Relaxed structures from a DFT study of these cases:
- an O vacancy with added H near the interface of amorphous SiO2 on amorphous InGaZnO4 (model 2)
- an O vacancy near the interface of amorphous SiO2 on amorphous InGaZnO4 (model 2)

They can include metastable forms and reference structures, such as a clean host or a free molecule. Learned potentials proposed many of the starting structures, and made any amorphous part.

A periodic cell (Ga20HIn20O149Si35Zn20, charge +1), relaxed in r2SCAN:
245
Lattice="11 0 0 0 11 0 0 0 26.7144" pbc="T T T"
In 8.398 5.729 0.067
In 10.98 9.043 0.073
Zn 9.021 1.177 0.235
O 6.948 1.43 0.235
O 3.545 9.056 0.161
Zn 10.788 3.513 0.617
O 7.24 3.917 0.575
O 6.711 6.845 0.734
Zn 5.825 0.05 0.831
O 6.785 9.42 0.891
O 9.734 10.573 1.015
Ga 2.535 10.515 1.108
Zn 2.649 7.562 1.23
O 9.727 7.857 1.334
Zn 2.442 2.522 1.724
O 3.94 6.235 1.671
O 4.223 0.075 1.78
O 9.55 2.43 1.788
O 1.438 9.176 1.819
O 1.087 4.032 2.038
O 9.08 5.344 2.096
O 1.649 0.853 2.182
In 8.47 9.265 2.271
Zn 10.581 0.746 2.434
Zn 10.688 6.601 2.377
In 7.935 3.459 2.604
In 5.707 6.633 2.568
O 3.677 3.343 2.903
O 1.48 6.828 2.942
In 2.831 5.229 3.162
O 7.428 7.659 3.449
Ga 4.554 10.26 3.432
H 6.855 2.065 3.485
O 6.751 5.048 3.635
Ga 1.622 8.583 3.64
O 8.913 10.848 3.565
O 3.534 8.756 3.695
O 6.357 10.287 3.712
In 0.065 3.623 3.797
Ga 8.477 6.012 3.835
O 0.136 1.646 4.23
Zn 1.873 0.805 4.29
Zn 4.517 2.37 4.264
O 9.149 4.082 4.403
O 4.431 6.252 4.396
O 10.04 6.778 4.428
O 3.829 0.578 4.518
Ga 7.384 0.651 4.514
O 0.902 10.012 4.615
O 1.529 4.67 5.066
Zn 6.88 8.674 5.104
Zn 10.093 0.119 5.15
Ga 5.716 5.162 5.334
Ga 3.711 7.708 5.44
O 1.788 7.787 5.54
O 8.651 1.388 5.684
O 4.508 3.699 5.669
O 5.043 9.008 5.934
O 6.158 1.04 6.136
In 0.206 6.367 6.138
O 6.638 6.744 6.104
O 8.254 9.623 6.1
O 2.326 1.859 6.239
Ga 2.682 3.688 6.205
In 9.056 3.3 6.446
O 7.026 4.234 6.386
In 4.359 0.015 6.533
Ga 1.085 9.491 6.465
O 10.988 10.994 6.919
O 3.977 6.67 7.012
O 9.525 5.342 7.088
Zn 7.913 0.445 7.334
Zn 6.16 2.719 7.287
Ga 7.723 5.816 7.31
O 2.695 9.89 7.254
Ga 0.887 1.505 7.412
O 10.91 3.062 7.442
O 10.838 8.344 7.418
Zn 5.564 7.746 7.492
Ga 9.014 8.863 7.57
O 2.743 4.155 7.964
O 8.034 2.305 8.14
O 1.048 6.13 8.173
O 8.172 7.423 8.342
Ga 2.961 6.021 8.38
O 4.455 0.626 8.565
Zn 0.148 4.471 8.784
O 8.366 10.149 8.784
Zn 3.35 2.518 8.866
O 5.382 3.086 8.998
O 7.195 5.24 9.046
O 5.408 8.77 9.027
O 1.69 1.43 9.068
Ga 0.64 7.838 9.216
In 3.523 9.733 9.181
O 2.561 7.754 9.529
Ga 8.608 2.711 9.83
O 4.19 5.798 9.796
Ga 8.712 6.174 9.802
Ga 5.657 4.668 9.914
O 0.497 9.593 10.014
Zn 9.812 10.575 10.045
O 9.975 1.512 10.127
O 9.492 4.392 10.159
O 10.308 7.091 10.218
In 7.003 8.937 10.316
In 5.281 1.359 10.434
Ga 0.708 1.976 10.504
O 3.674 2.633 10.844
O 1.038 3.822 10.77
O 7.353 2.149 11.098
Ga 3.708 7.088 11.138
O 3.476 10.607 11.056
O 7.87 7.112 11.168
O 6.077 10.63 11.302
O 8.708 9.733 11.523
Ga 2.731 3.922 11.645
O 5.911 4.742 11.739
In 1.555 10.112 11.737
Zn 10.559 4.66 11.921
O 5.312 7.885 11.854
O 0.906 1.105 12.09
O 2.992 5.684 12.224
In 9.65 7.941 12.245
O 2.708 8.268 12.265
In 7.598 0.381 12.469
Zn 6.933 3.393 12.668
O 10.787 6.301 12.824
In 6.688 6.411 12.775
In 4.385 9.655 12.762
Zn 1.468 7.045 13.17
O 0.304 9.06 13.288
O 2.562 3.423 13.409
O 6.171 1.852 13.478
O 8.087 4.742 13.519
O 10.34 3.468 13.6
O 8.995 0.731 13.833
O 8.167 7.578 13.824
O 2.442 10.486 13.79
In 0.941 2.095 13.893
O 5.633 10.487 14.166
In 3.455 5.065 14.266
O 5.269 6.214 14.396
Si 1.137 9.851 14.478
Si 9.176 4.105 14.573
Si 5.614 1 14.754
O 0.17 0.07 14.986
O 2.167 6.502 15.07
Si 9.525 10.989 15.136
O 4.15 1.522 15.225
O 8.96 9.502 15.319
O 8.299 3.033 15.419
Si 8.167 8.108 15.354
O 4.024 8.235 15.6
O 1.64 2.47 15.73
O 9.854 5.023 15.745
Si 5.294 7.23 15.698
O 1.432 8.911 15.748
O 6.599 8.139 15.787
O 6.601 1.159 16.042
Si 2.52 7.764 16.05
Si 3.163 2.4 16.141
O 3.88 3.972 16.15
O 9.194 0.796 16.485
Si 7.989 1.867 16.49
O 8.873 7.244 16.501
O 5.083 6.215 16.943
Si 9.399 5.84 17.078
Si 4.65 4.737 17.425
O 2.552 7.514 17.629
O 3.171 1.932 17.672
O 5.921 3.887 17.853
O 8.232 5.075 17.898
O 7.984 2.43 18.001
O 10.558 6.164 18.159
O 0.75 0.766 18.417
Si 7.403 3.837 18.515
O 3.635 4.818 18.65
Si 2.023 1.754 18.792
Si 2.579 7.905 19.202
O 1.4 3.17 19.259
O 9.87 9.762 19.271
O 2.992 9.441 19.472
Si 10.857 0.039 19.575
Si 10.855 6.533 19.718
O 1.134 7.511 19.783
O 2.896 1.067 19.977
O 3.657 7.027 20.008
O 7.369 3.866 20.125
Si 3.794 5.435 20.15
O 9.925 1.12 20.369
O 9.689 7.41 20.446
O 0.116 5.128 20.505
Si 2.559 10.592 20.539
Si 9.293 8.974 20.615
O 0.962 10.498 20.645
Si 1.255 3.976 20.656
O 5.246 5.207 20.744
O 2.646 4.729 21.031
O 7.7 9.035 20.977
Si 6.502 4.438 21.372
Si 9.4 0.573 21.812
O 0.988 2.851 21.788
O 7.778 0.523 21.928
O 9.822 9.959 21.855
O 3.189 10.474 21.996
O 7.354 5.478 22.237
Si 7.241 9.995 22.232
O 5.915 3.238 22.281
O 5.649 9.874 22.321
O 10.048 1.501 22.963
Si 4.404 10.609 23.026
Si 0.471 2.252 23.185
O 4.872 1.105 23.398
O 9.614 4.939 23.41
O 8.849 7.369 23.385
Si 8.266 5.851 23.513
Si 5.325 2.626 23.632
O 7.824 9.687 23.727
O 1.393 1.204 24.038
O 3.975 3.378 24.195
O 0.498 3.469 24.24
O 0.919 6.01 24.286
Si 8.875 8.639 24.388
O 3.912 9.921 24.397
Si 10.78 4.875 24.499
O 6.463 2.779 24.796
O 3.192 7.36 24.814
O 7.545 5.593 24.911
O 10.294 9.183 24.858
Si 2.034 6.382 25.397
Si 4.001 8.652 25.378
O 5.577 8.275 25.453
Si 1.213 1.266 25.66
Si 3.461 3.536 25.716
O 8.172 8.123 25.795
O 2.734 4.964 25.917
O 10.243 4.889 26.058
O 10.798 1.834 26.215
O 2.391 2.359 26.26
O 1.528 10.807 26.278
Si 6.348 2.886 26.411
Si 6.742 8.185 26.534
O 1.282 7.155 26.604
O 4.749 3.195 26.69

A periodic cell (Ga20HIn20O149Si35Zn20, charge +2, net moment 1 μB), relaxed in r2SCAN:
245
Lattice="11 0 0 0 11 0 0 0 26.7144" pbc="T T T"
In 8.411 5.657 0.047
In 0.024 9.01 0.021
O 6.977 1.378 0.133
Zn 9.022 1.146 0.229
O 3.538 8.997 0.165
O 7.27 3.87 0.509
Zn 10.858 3.499 0.55
O 6.769 6.828 0.745
Zn 5.841 10.996 0.674
O 6.858 9.409 1.003
Ga 2.564 10.463 1.035
O 9.796 10.567 1.09
Zn 2.648 7.5 1.245
O 9.808 7.801 1.292
O 4.276 0.031 1.696
O 9.613 2.437 1.736
Zn 2.627 2.515 1.719
O 3.951 6.16 1.657
O 1.421 9.175 1.801
O 1.186 3.994 1.984
O 1.782 0.849 2.111
O 9.109 5.282 2.078
Zn 10.809 0.843 2.194
Zn 10.728 6.501 2.319
In 8.656 9.169 2.313
In 5.721 6.557 2.539
In 7.882 3.312 2.591
O 1.497 6.795 2.917
O 3.736 3.261 3.061
H 6.732 10.471 3.069
In 2.871 5.175 3.181
O 7.433 7.618 3.434
Ga 4.37 10.251 3.364
Ga 1.542 8.57 3.62
In 0.057 3.679 3.691
O 6.753 5.037 3.669
O 3.451 8.719 3.663
O 8.671 10.711 3.732
Ga 8.492 5.932 3.792
O 6.173 10.257 3.825
O 0.164 1.678 4.057
Zn 1.887 0.878 4.263
Zn 4.719 2.302 4.422
O 9.168 4.052 4.39
O 4.429 6.266 4.393
O 10.027 6.771 4.377
O 3.752 0.532 4.504
O 0.829 10.043 4.603
Zn 10.171 0.252 4.938
O 1.491 4.688 5.047
Zn 6.758 8.373 5.111
Ga 7.472 0.165 5.204
Ga 5.696 5.128 5.345
Ga 3.637 7.694 5.417
O 1.713 7.819 5.513
O 4.471 3.754 5.729
O 5.993 1.215 5.859
O 8.765 1.316 5.889
O 4.968 8.99 5.919
In 0.154 6.393 6.122
O 7.913 9.545 6.135
O 2.322 1.901 6.194
Ga 2.662 3.742 6.19
O 6.53 6.686 6.193
In 9.064 3.368 6.413
O 7.032 4.202 6.401
In 4.308 -0.001 6.507
Ga 0.996 9.517 6.451
O 10.928 0.097 6.924
O 3.873 6.699 7.006
O 9.486 5.392 7.078
Zn 6.281 2.609 7.314
O 2.597 9.938 7.253
Ga 0.957 1.555 7.403
Ga 7.676 5.787 7.36
O 10.727 8.391 7.365
O 10.901 3.068 7.454
Zn 5.452 7.745 7.537
Ga 8.882 8.878 7.572
Zn 9.077 0.737 7.802
O 2.647 4.177 7.978
O 8.118 2.41 8.199
O 0.993 6.182 8.169
Ga 2.912 6.046 8.399
O 8.079 7.436 8.369
O 4.46 0.618 8.509
Zn 3.384 2.571 8.848
Zn 0.22 4.461 8.8
O 8.533 10.18 8.815
O 5.408 3.062 8.972
O 1.741 1.442 9.056
O 7.216 5.201 9.096
O 5.361 8.791 9.055
Ga 0.606 7.864 9.207
In 3.463 9.759 9.172
O 2.541 7.751 9.536
O 4.203 5.806 9.77
Ga 8.713 6.185 9.826
Ga 8.62 2.781 9.92
Ga 5.646 4.641 9.927
O 9.984 1.479 9.986
O 0.551 9.621 10
O 9.528 4.424 10.209
O 10.265 7.167 10.22
Zn 9.832 10.494 10.247
In 5.283 1.338 10.402
In 6.926 8.873 10.397
Ga 0.71 1.954 10.471
O 3.715 2.665 10.821
O 1.047 3.8 10.752
O 3.479 10.632 11.05
O 7.37 2.141 11.133
Ga 3.719 7.085 11.133
O 7.861 7.079 11.206
O 6.063 10.632 11.303
Ga 2.738 3.917 11.64
O 8.649 9.695 11.596
O 5.889 4.725 11.75
In 1.573 10.11 11.753
O 5.332 7.888 11.852
Zn 10.586 4.644 11.953
O 0.847 1.091 12.067
O 2.999 5.681 12.216
In 9.634 7.911 12.299
O 2.737 8.275 12.269
In 7.53 0.358 12.545
Zn 6.921 3.385 12.688
O 10.821 6.298 12.813
In 6.684 6.374 12.807
In 4.383 9.662 12.77
Zn 1.492 7.051 13.18
O 0.312 9.053 13.281
O 2.548 3.411 13.393
O 6.141 1.867 13.506
O 8.086 4.727 13.52
O 10.341 3.462 13.605
O 8.999 0.738 13.826
O 2.434 10.498 13.787
In 0.933 2.077 13.888
O 8.164 7.537 13.855
O 5.666 10.496 14.15
In 3.442 5.043 14.277
O 5.253 6.208 14.398
Si 1.132 9.849 14.482
Si 9.174 4.098 14.582
Si 5.604 1.003 14.781
O 0.162 0.066 14.979
O 2.17 6.5 15.068
Si 9.516 10.988 15.133
O 4.13 1.485 15.245
O 8.943 9.502 15.288
O 8.303 3.021 15.423
Si 8.163 8.102 15.374
O 4.022 8.236 15.598
O 1.634 2.463 15.721
O 9.846 5.036 15.738
Si 5.286 7.221 15.706
O 1.432 8.906 15.744
O 6.593 8.127 15.798
O 6.598 1.158 16.058
Si 2.521 7.76 16.055
Si 3.151 2.382 16.154
O 3.875 3.951 16.151
O 9.187 0.781 16.488
Si 7.991 1.862 16.504
O 8.89 7.264 16.523
O 5.067 6.201 16.941
Si 9.4 5.844 17.082
Si 4.646 4.721 17.428
O 2.548 7.511 17.63
O 3.157 1.918 17.683
O 5.921 3.873 17.847
O 8.217 5.081 17.876
O 7.996 2.433 18.007
O 10.56 6.147 18.164
O 0.744 0.755 18.422
Si 7.404 3.842 18.509
O 3.634 4.804 18.654
Si 2.012 1.743 18.808
Si 2.571 7.902 19.206
O 1.394 3.165 19.259
O 9.86 9.751 19.27
O 2.984 9.438 19.476
Si 10.847 0.027 19.578
Si 10.851 6.528 19.722
O 1.123 7.514 19.781
O 2.882 1.06 19.995
O 3.645 7.02 20.007
O 7.383 3.885 20.116
Si 3.793 5.429 20.153
O 9.913 1.111 20.366
O 9.68 7.399 20.447
O 0.12 5.128 20.512
Si 2.546 10.581 20.549
Si 9.282 8.962 20.613
Si 1.254 3.974 20.654
O 5.253 5.221 20.739
O 0.948 10.487 20.652
O 2.651 4.716 21.035
O 7.689 9.019 20.974
Si 6.505 4.443 21.359
Si 9.382 0.565 21.806
O 0.975 2.849 21.784
O 7.76 0.514 21.917
O 9.805 9.95 21.855
O 3.171 10.449 22.01
O 5.907 3.218 22.23
O 7.357 5.468 22.244
Si 7.229 9.985 22.223
O 5.638 9.847 22.315
O 10.031 1.491 22.96
Si 4.397 10.582 23.022
Si 0.458 2.236 23.169
O 4.869 1.081 23.39
O 9.638 4.965 23.401
O 8.854 7.387 23.389
Si 8.281 5.864 23.502
Si 5.326 2.606 23.581
O 7.808 9.694 23.727
O 1.394 1.183 24.002
O 0.483 3.44 24.244
O 3.982 3.364 24.155
O 0.981 5.981 24.254
Si 8.875 8.663 24.381
O 3.928 9.893 24.408
Si 10.813 4.875 24.475
O 6.473 2.777 24.735
O 3.283 7.303 24.817
O 10.297 9.227 24.838
O 7.558 5.613 24.902
Si 2.09 6.346 25.373
Si 4.041 8.623 25.385
O 5.631 8.344 25.532
Si 1.24 1.229 25.621
Si 3.479 3.495 25.677
O 8.213 8.17 25.819
O 2.759 4.921 25.91
O 10.288 4.898 26.041
O 10.831 1.772 26.222
O 2.42 2.313 26.223
O 1.547 10.758 26.224
Si 6.371 2.854 26.346
O 1.325 7.136 26.565
Si 6.809 8.198 26.595
O 4.766 3.136 26.657

A periodic cell (Ga20HIn20O149Si35Zn20, charge +2, net moment 1 μB), relaxed in r2SCAN:
245
Lattice="11 0 0 0 11 0 0 0 26.7144" pbc="T T T"
O 1.349 6.986 0.035
In 0 9.17 0.14
Zn 9.029 1.182 0.213
O 3.589 9.058 0.218
O 6.989 1.342 0.278
O 7.419 3.811 0.335
Zn 10.905 3.469 0.52
O 6.738 6.744 0.7
Zn 5.895 10.947 0.929
O 6.916 9.347 0.955
Ga 2.591 10.507 1.144
O 9.752 10.638 1.103
Zn 2.776 7.619 1.372
Zn 0.092 6.387 1.531
O 9.88 7.928 1.458
O 9.633 2.459 1.734
O 3.973 6.175 1.707
O 4.275 0.045 1.834
Zn 2.614 2.533 1.784
O 1.437 9.191 1.838
O 9.23 5.405 1.888
O 1.178 4.036 1.967
O 1.719 0.894 2.149
Zn 10.714 0.836 2.326
In 8.091 3.601 2.413
In 8.565 9.265 2.37
In 5.788 6.433 2.562
H 5.432 3.897 2.802
O 1.451 6.752 2.908
O 3.821 3.31 3.038
O 6.27 4.375 3.065
In 2.873 5.218 3.234
O 7.488 7.383 3.46
Ga 4.484 10.19 3.496
Ga 9.018 6.272 3.593
In 0.091 3.719 3.733
Ga 1.371 8.485 3.671
O 3.383 8.718 3.662
O 8.764 10.839 3.687
O 6.273 10.063 3.841
O 0.135 1.726 4.125
Zn 1.834 0.796 4.261
O 9.141 4.357 4.269
O 4.48 6.28 4.414
O 3.707 0.521 4.516
Zn 4.61 2.329 4.544
O 10.211 7.239 4.513
O 0.782 10.036 4.633
Ga 7.371 0.177 5.013
Zn 10.114 0.296 5.022
O 1.453 4.723 5.086
Zn 6.745 8.441 5.057
Ga 3.623 7.762 5.368
O 1.753 7.835 5.592
O 5.91 1.28 5.815
O 8.612 1.437 5.788
O 4.258 3.764 5.837
Ga 5.258 5.338 5.878
O 4.839 9.044 6.014
O 7.94 9.618 6.09
In 0.151 6.445 6.184
O 2.236 1.844 6.253
In 8.985 3.46 6.349
Ga 2.46 3.69 6.295
O 6.487 6.86 6.255
O 6.844 4.35 6.382
In 4.202 0.079 6.536
Ga 0.951 9.54 6.475
O 10.786 0.106 6.935
O 9.415 5.44 6.987
O 3.976 6.508 6.951
Zn 6.232 2.665 7.276
Ga 7.648 5.891 7.337
O 2.493 10.038 7.323
Ga 0.834 1.533 7.449
O 10.872 3.121 7.379
O 10.72 8.424 7.419
Ga 8.87 8.93 7.541
Zn 5.437 7.886 7.56
Zn 8.833 0.753 7.673
O 2.525 4.164 8.084
O 8.083 2.494 8.151
O 0.981 6.195 8.173
Ga 2.905 6.051 8.409
O 8.103 7.494 8.393
O 4.423 0.655 8.541
Zn 0.323 4.414 8.813
O 8.468 10.232 8.79
Zn 3.349 2.54 8.877
O 5.378 3.099 8.958
O 1.664 1.458 9.08
O 7.211 5.253 9.073
O 5.294 8.806 9.132
Ga 0.597 7.892 9.213
In 3.405 9.807 9.205
O 2.54 7.759 9.473
O 4.208 5.827 9.762
Ga 8.723 6.204 9.822
Ga 8.607 2.817 9.887
Ga 5.659 4.667 9.914
O 9.95 1.518 10.014
O 0.545 9.646 10.011
O 9.521 4.445 10.197
O 10.28 7.174 10.241
Zn 9.817 10.531 10.178
In 5.295 1.369 10.414
In 6.931 8.886 10.396
Ga 0.668 1.965 10.521
O 3.702 2.659 10.837
O 1.033 3.807 10.779
O 7.354 2.164 11.103
Ga 3.738 7.091 11.129
O 3.455 10.664 11.08
O 7.861 7.089 11.207
O 6.061 10.645 11.303
O 8.663 9.71 11.564
Ga 2.732 3.917 11.652
O 5.89 4.738 11.74
In 1.55 10.122 11.777
Zn 10.561 4.664 11.948
O 5.333 7.891 11.877
O 0.828 1.096 12.104
O 3.01 5.683 12.211
O 2.721 8.274 12.222
In 9.634 7.926 12.295
In 7.554 0.373 12.514
Zn 6.909 3.392 12.68
O 10.805 6.303 12.829
In 6.686 6.383 12.81
In 4.377 9.671 12.762
Zn 1.489 7.048 13.151
O 0.317 9.044 13.301
O 2.534 3.419 13.407
O 6.155 1.856 13.493
O 8.073 4.731 13.524
O 10.328 3.468 13.6
O 9.012 0.717 13.817
O 2.447 10.469 13.804
In 0.914 2.095 13.911
O 8.164 7.541 13.857
O 5.65 10.487 14.155
In 3.445 5.048 14.275
O 5.258 6.199 14.411
Si 1.141 9.836 14.501
Si 9.162 4.097 14.579
Si 5.605 0.995 14.768
O 0.172 0.058 14.987
O 2.162 6.503 15.043
Si 9.527 10.971 15.125
O 4.138 1.506 15.232
O 8.956 9.487 15.299
O 8.296 3.006 15.406
Si 8.165 8.094 15.379
O 4.021 8.222 15.617
O 1.628 2.448 15.742
O 9.836 5.02 15.745
Si 5.288 7.213 15.717
O 6.596 8.12 15.808
O 1.434 8.901 15.771
O 6.601 1.138 16.045
Si 2.515 7.741 16.052
Si 3.149 2.375 16.157
O 3.847 3.955 16.159
O 9.196 0.769 16.475
Si 7.995 1.841 16.481
O 8.887 7.25 16.53
O 5.071 6.193 16.955
Si 9.394 5.83 17.088
Si 4.652 4.706 17.421
O 2.534 7.439 17.62
O 3.168 1.886 17.68
O 5.933 3.837 17.775
O 8.212 5.067 17.886
O 8.013 2.407 17.984
O 10.552 6.126 18.175
O 0.748 0.737 18.448
Si 7.398 3.806 18.471
O 3.681 4.763 18.681
Si 2.034 1.71 18.816
Si 2.576 7.859 19.185
O 1.431 3.137 19.273
O 9.867 9.73 19.31
O 2.974 9.404 19.419
Si 10.86 0.005 19.607
Si 10.861 6.494 19.731
O 1.14 7.471 19.789
O 2.907 1.012 19.997
O 3.666 7.001 19.994
O 7.332 3.804 20.072
Si 3.816 5.413 20.168
O 9.933 1.081 20.416
O 0.131 5.089 20.515
O 9.707 7.371 20.477
Si 2.566 10.524 20.527
Si 1.279 3.949 20.662
Si 9.314 8.934 20.657
O 0.97 10.451 20.664
O 5.262 5.217 20.791
O 2.663 4.709 21.047
O 7.726 8.987 21.039
Si 6.544 4.431 21.333
O 1.013 2.82 21.795
Si 9.424 0.531 21.862
O 9.847 9.917 21.903
O 7.803 0.474 22.011
O 3.212 10.319 21.97
O 7.511 5.481 22.064
O 6 3.255 22.296
Si 7.273 9.941 22.297
O 5.685 9.792 22.396
O 10.09 1.463 23.005
Si 4.404 10.539 23.009
O 4.817 1.077 23.244
Si 0.517 2.216 23.192
O 9.734 4.944 23.353
Si 8.363 5.833 23.377
O 8.961 7.351 23.375
Si 5.355 2.549 23.568
O 7.856 9.624 23.798
O 1.457 1.17 24.032
O 4.049 3.332 24.189
O 0.566 3.441 24.249
O 1.037 5.995 24.33
Si 8.932 8.587 24.416
O 3.927 9.909 24.424
Si 10.879 4.87 24.459
O 6.49 2.546 24.744
O 7.531 5.517 24.7
O 3.246 7.344 24.943
O 10.325 9.168 24.929
Si 4.054 8.664 25.433
Si 2.129 6.306 25.482
O 5.64 8.331 25.52
Si 1.29 1.227 25.651
Si 3.55 3.464 25.711
O 8.233 7.98 25.81
O 2.833 4.888 25.945
O 10.309 4.904 26.017
O 10.861 1.78 26.201
O 2.477 2.298 26.257
Si 6.418 2.757 26.34
O 1.577 10.769 26.294
In 8.362 5.66 26.548
Si 6.812 8.134 26.581
O 4.847 3.137 26.686

A periodic cell (Ga20HIn20O149Si35Zn20, charge +3), relaxed in r2SCAN:
245
Lattice="11 0 0 0 11 0 0 0 26.7144" pbc="T T T"
In 0.056 9.038 0.007
Zn 9.018 1.141 0.196
O 6.964 1.442 0.248
O 3.556 9.012 0.179
Zn 10.892 3.515 0.537
O 7.248 3.954 0.52
Zn 5.833 0.01 0.685
O 6.766 6.862 0.735
O 6.894 9.448 0.98
Ga 2.574 10.469 1.052
O 9.812 10.592 1.077
Zn 2.674 7.507 1.24
O 9.827 7.836 1.274
O 3.964 6.138 1.632
O 4.28 0.044 1.726
O 9.557 2.431 1.691
Zn 2.643 2.512 1.711
O 1.432 9.18 1.814
O 1.176 3.98 2.004
O 9.123 5.398 2.029
O 1.788 0.856 2.126
Zn 10.815 0.861 2.178
Zn 10.777 6.538 2.278
In 8.684 9.196 2.296
In 8.066 3.582 2.458
In 5.732 6.534 2.514
O 1.533 6.789 2.904
O 3.743 3.242 3.078
H 6.731 10.398 3.071
In 2.897 5.17 3.166
O 7.428 7.601 3.436
Ga 4.367 10.23 3.38
O 6.791 4.959 3.595
Ga 1.557 8.562 3.627
O 3.473 8.682 3.651
O 8.654 10.725 3.717
In 0.147 3.685 3.783
Ga 8.524 6.012 3.799
O 6.168 10.244 3.837
O 0.135 1.67 4.029
Zn 1.859 0.848 4.267
O 9.191 4.06 4.324
O 4.473 6.238 4.365
O 10.076 6.803 4.351
Zn 4.547 2.262 4.535
O 3.719 0.464 4.554
O 0.823 10.032 4.601
Zn 10.161 0.24 4.935
O 1.52 4.737 5.064
Zn 6.753 8.356 5.121
Ga 7.469 0.145 5.219
Ga 5.704 5.094 5.336
Ga 3.65 7.66 5.411
O 1.734 7.82 5.507
O 4.452 3.765 5.761
O 5.984 1.2 5.855
O 8.758 1.317 5.873
O 4.977 8.947 5.926
O 2.287 1.955 6.138
In 0.154 6.432 6.141
O 7.923 9.529 6.119
Ga 2.647 3.786 6.24
O 6.533 6.652 6.163
In 9.066 3.362 6.393
O 7.036 4.169 6.361
Ga 1.006 9.527 6.457
In 4.356 10.929 6.546
O 10.938 0.112 6.901
O 9.469 5.396 6.97
O 3.875 6.648 6.987
Zn 6.292 2.592 7.324
Ga 7.683 5.774 7.34
O 10.73 8.397 7.347
O 2.604 9.931 7.267
Ga 0.96 1.572 7.383
O 10.912 3.093 7.419
Zn 5.45 7.69 7.554
Ga 8.88 8.873 7.576
Zn 9.107 0.749 7.814
O 2.619 4.183 8.029
O 8.128 2.416 8.184
O 0.981 6.184 8.168
O 8.081 7.414 8.338
Ga 2.908 6.067 8.419
O 4.469 0.61 8.521
Zn 0.291 4.429 8.824
O 8.542 10.186 8.796
Zn 3.393 2.559 8.862
O 1.743 1.448 9.031
O 5.402 3.064 8.962
O 5.364 8.79 9.034
O 7.224 5.181 9.067
Ga 0.6 7.866 9.217
In 3.46 9.753 9.198
O 2.534 7.741 9.532
O 4.231 5.832 9.759
Ga 8.707 6.174 9.824
O 9.989 1.467 9.945
Ga 8.624 2.777 9.916
Ga 5.653 4.642 9.919
O 0.547 9.624 9.991
O 9.533 4.419 10.196
O 10.242 7.181 10.207
Zn 9.814 10.48 10.256
In 5.304 1.345 10.417
In 6.888 8.853 10.431
Ga 0.712 1.927 10.464
O 1.047 3.777 10.742
O 3.719 2.649 10.825
O 7.374 2.128 11.122
O 3.461 10.616 11.067
Ga 3.722 7.065 11.157
O 7.842 7.058 11.198
O 6.048 10.626 11.305
Ga 2.734 3.892 11.649
O 8.629 9.678 11.593
O 5.902 4.711 11.736
In 1.555 10.09 11.762
O 5.326 7.887 11.864
Zn 10.578 4.622 11.956
O 0.831 1.075 12.062
O 3.004 5.655 12.213
In 9.62 7.898 12.301
O 2.725 8.252 12.271
In 7.505 0.33 12.57
Zn 6.93 3.371 12.687
O 10.817 6.287 12.788
In 6.681 6.352 12.818
In 4.354 9.651 12.801
Zn 1.478 7.037 13.196
O 0.3 9.037 13.282
O 2.529 3.393 13.396
O 6.123 1.865 13.497
O 8.087 4.717 13.515
O 10.337 3.454 13.604
O 8.995 0.732 13.817
O 8.155 7.524 13.85
O 2.421 10.478 13.792
In 0.915 2.059 13.894
O 5.669 10.498 14.144
In 3.423 5.023 14.289
O 5.236 6.19 14.391
Si 1.117 9.832 14.489
Si 9.172 4.093 14.585
Si 5.593 1.006 14.781
O 0.149 0.055 14.975
O 2.153 6.485 15.072
Si 9.503 10.98 15.129
O 4.116 1.474 15.243
O 8.924 9.495 15.271
O 8.303 3.014 15.422
Si 8.148 8.093 15.37
O 4.004 8.225 15.578
O 1.621 2.449 15.723
O 9.842 5.038 15.734
Si 5.268 7.21 15.696
O 1.412 8.889 15.748
O 6.575 8.117 15.781
O 6.589 1.162 16.053
Si 2.508 7.749 16.058
Si 3.137 2.369 16.159
O 3.861 3.938 16.155
O 9.175 0.769 16.484
Si 7.986 1.857 16.503
O 8.874 7.26 16.521
O 5.045 6.194 16.933
Si 9.395 5.844 17.082
Si 4.638 4.712 17.428
O 2.549 7.511 17.634
O 3.145 1.906 17.687
O 5.922 3.87 17.83
O 8.219 5.074 17.878
O 7.992 2.425 18.006
O 10.553 6.158 18.161
O 0.728 0.756 18.432
Si 7.4 3.835 18.502
O 3.637 4.79 18.663
Si 2 1.742 18.813
Si 2.571 7.9 19.211
O 1.383 3.166 19.262
O 9.842 9.759 19.285
O 2.982 9.435 19.488
Si 10.837 0.03 19.59
Si 10.844 6.532 19.721
O 1.122 7.511 19.785
O 2.868 1.061 20.004
O 3.647 7.015 20.006
O 7.366 3.873 20.108
Si 3.786 5.424 20.158
O 9.91 1.113 20.391
O 0.103 5.129 20.511
O 9.675 7.403 20.453
Si 9.273 8.964 20.624
Si 2.536 10.58 20.554
Si 1.241 3.979 20.652
O 0.939 10.481 20.66
O 5.235 5.204 20.766
O 2.634 4.722 21.037
O 7.68 9.021 20.993
Si 6.512 4.448 21.355
Si 9.382 0.563 21.827
O 0.964 2.859 21.792
O 9.796 9.946 21.876
O 7.759 0.517 21.951
O 3.16 10.46 22.019
O 7.386 5.497 22.195
Si 7.221 9.989 22.237
O 5.959 3.239 22.279
O 5.629 9.859 22.337
O 10.037 1.484 22.987
Si 4.387 10.604 23.027
Si 0.46 2.24 23.175
O 4.863 1.102 23.397
O 9.651 4.959 23.388
O 8.894 7.385 23.389
Si 8.298 5.868 23.463
Si 5.343 2.616 23.604
O 7.793 9.68 23.745
O 1.405 1.194 24.014
O 4.007 3.389 24.18
O 0.493 3.443 24.26
O 0.983 5.998 24.254
Si 8.886 8.666 24.37
O 3.913 9.926 24.423
Si 10.823 4.881 24.463
O 6.474 2.753 24.787
O 3.289 7.324 24.83
O 10.29 9.257 24.847
O 7.552 5.602 24.853
Si 2.091 6.366 25.372
Si 4.042 8.651 25.385
O 5.638 8.389 25.524
Si 1.257 1.242 25.628
Si 3.482 3.522 25.69
O 8.223 8.132 25.81
O 2.744 4.939 25.919
O 10.291 4.914 26.036
O 2.433 2.327 26.239
O 1.56 10.771 26.239
O 10.852 1.784 26.251
Si 6.356 2.89 26.387
O 1.329 7.157 26.57
Si 6.812 8.23 26.582
O 4.758 3.182 26.697
In 8.439 5.773 26.678
